Relaxed structures: HfTi2AlN

One point defect at a time was put into HfTi2AlN: Ti vacancy; Hf vacancy; B interstitial. The perfect cell has 30 atoms. Its lattice was held, and the atoms relaxed.

A neutral Ti vacancy in HfTi2AlN (Cmcm), 30-atom cell, relaxed in r2SCAN:
29
Lattice="4.6869 5.3919 0 -4.6869 5.3919 0 0 0 8.757" pbc="T T T"
N 1.562 5.401 -0.001
Ti 0.005 4.055 0.274
Ti 3.12 4.055 0.274
Hf -0.006 0.397 2.161
Al 1.562 2.74 2.179
Al -1.653 2.783 2.164
Hf -1.557 5.789 2.161
Hf 1.562 5.763 2.202
Al 0.091 8.175 2.164
Ti -0.024 4.011 4.082
Ti 3.149 4.011 4.082
Ti -3.125 4.04 4.155
N -4.676 5.388 4.408
N -1.573 5.388 4.408
N 1.562 5.36 4.372
Ti -3.125 6.747 4.671
Ti 0.004 6.727 4.658
Ti 3.121 6.727 4.658
Al 1.562 8.006 6.521
Al -0.01 2.633 6.578
Hf -1.548 4.967 6.621
Hf 1.562 4.976 6.56
Al -1.552 8.025 6.578
Hf -0.015 10.359 6.621
Ti -3.125 6.685 8.494
Ti 0.056 6.783 8.453
Ti 3.068 6.783 8.453
N -0.067 0.081 8.754
N -1.495 5.473 8.754

A neutral Ti vacancy in HfTi2AlN (Cmcm), 30-atom cell, relaxed in PBEsol:
29
Lattice="4.6538 5.3567 0 -4.6538 5.3567 0 0 0 8.7276" pbc="T T T"
N -0.059 0.069 0.001
N -1.492 5.426 0.001
N 1.551 5.364 0
Ti 0.002 4.034 0.266
Ti 3.1 4.034 0.266
Hf -0.007 0.391 2.154
Al 1.551 2.727 2.171
Al -1.635 2.771 2.156
Hf -1.544 5.747 2.154
Hf 1.551 5.721 2.192
Al 0.084 8.128 2.156
Ti -3.103 4.017 4.145
Ti -0.024 3.992 4.075
Ti 3.126 3.992 4.075
N 1.551 5.326 4.357
N -4.646 5.353 4.391
N -1.559 5.353 4.391
Ti -3.103 6.697 4.646
Ti 0.004 6.679 4.638
Ti 3.098 6.679 4.638
Hf 1.551 4.955 6.539
Al 1.551 7.952 6.501
Al -0.008 2.61 6.555
Hf -1.541 4.942 6.598
Al -1.543 7.966 6.555
Hf -0.01 10.299 6.598
Ti 0.057 6.737 8.429
Ti 3.045 6.737 8.429
Ti -3.103 6.636 8.469

A neutral Hf vacancy in HfTi2AlN (Cmcm), 30-atom cell, relaxed in r2SCAN:
{"group": "Amm2", "cell": {"a": 8.757, "b": 9.374, "c": 10.784}, "sites": [["Al", "2a", 0, 0, 0.088], ["Al", "2b", 0.5, 0, 0.5776], ["Al", "4d", 0, 0.1577, 0.5844], ["Al", "4e", 0.5, 0.1718, 0.0773], ["Hf", "2b", 0.5, 0, 0.2917], ["Hf", "4d", 0, 0.1607, 0.8714], ["Hf", "4e", 0.5, 0.1673, 0.7977], ["N", "4c", 0.2521, 0, 0.3305], ["N", "8f", 0.2479, 0.1712, 0.8345], ["Ti", "4c", 0.2222, 0, 0.7106], ["Ti", "4c", 0.2826, 0, 0.9612], ["Ti", "8f", 0.2133, 0.1631, 0.2082], ["Ti", "8f", 0.2788, 0.1599, 0.4586]]}

A neutral Hf vacancy in HfTi2AlN (Cmcm), 30-atom cell, relaxed in PBEsol:
{"group": "Amm2", "cell": {"a": 8.728, "b": 9.308, "c": 10.713}, "sites": [["Al", "2a", 0, 0, 0.0887], ["Al", "2b", 0.5, 0, 0.577], ["Al", "4d", 0, 0.1575, 0.5849], ["Al", "4e", 0.5, 0.1713, 0.0769], ["Hf", "2b", 0.5, 0, 0.2929], ["Hf", "4d", 0, 0.1619, 0.8704], ["Hf", "4e", 0.5, 0.1678, 0.7983], ["N", "4c", 0.2507, 0, 0.3305], ["N", "8f", 0.2483, 0.1704, 0.8346], ["Ti", "4c", 0.2228, 0, 0.7111], ["Ti", "4c", 0.2819, 0, 0.9605], ["Ti", "8f", 0.2139, 0.1635, 0.2086], ["Ti", "8f", 0.2786, 0.1601, 0.458]]}

A neutral B interstitial in HfTi2AlN (Cmcm), 30-atom cell, relaxed in r2SCAN:
{"group": "Amm2", "cell": {"a": 8.757, "b": 9.374, "c": 10.784}, "sites": [["Al", "2a", 0, 0, 0.0919], ["Al", "2b", 0.5, 0, 0.5782], ["Al", "4d", 0, 0.1673, 0.589], ["Al", "4e", 0.5, 0.1769, 0.0792], ["B", "2b", 0.5, 0, 0.9587], ["Hf", "2a", 0, 0, 0.3733], ["Hf", "2b", 0.5, 0, 0.2928], ["Hf", "4d", 0, 0.1702, 0.8711], ["Hf", "4e", 0.5, 0.1645, 0.7991], ["N", "4c", 0.2499, 0, 0.3315], ["N", "8f", 0.2469, 0.166, 0.8325], ["Ti", "4c", 0.2157, 0, 0.7042], ["Ti", "4c", 0.2676, 0, 0.9601], ["Ti", "8f", 0.2146, 0.1668, 0.2078], ["Ti", "8f", 0.2785, 0.163, 0.4586]]}

A neutral B interstitial in HfTi2AlN (Cmcm), 30-atom cell, relaxed in PBEsol:
{"group": "Amm2", "cell": {"a": 8.728, "b": 9.308, "c": 10.713}, "sites": [["Al", "2a", 0, 0, 0.0924], ["Al", "2b", 0.5, 0, 0.5775], ["Al", "4d", 0, 0.1672, 0.5895], ["Al", "4e", 0.5, 0.1786, 0.0793], ["B", "2b", 0.5, 0, 0.9596], ["Hf", "2a", 0, 0, 0.3724], ["Hf", "2b", 0.5, 0, 0.2932], ["Hf", "4d", 0, 0.17, 0.8703], ["Hf", "4e", 0.5, 0.1646, 0.8], ["N", "4c", 0.2497, 0, 0.3312], ["N", "8f", 0.2471, 0.1661, 0.8325], ["Ti", "4c", 0.217, 0, 0.7051], ["Ti", "4c", 0.2667, 0, 0.9595], ["Ti", "8f", 0.2154, 0.1669, 0.2082], ["Ti", "8f", 0.278, 0.163, 0.4577]]}
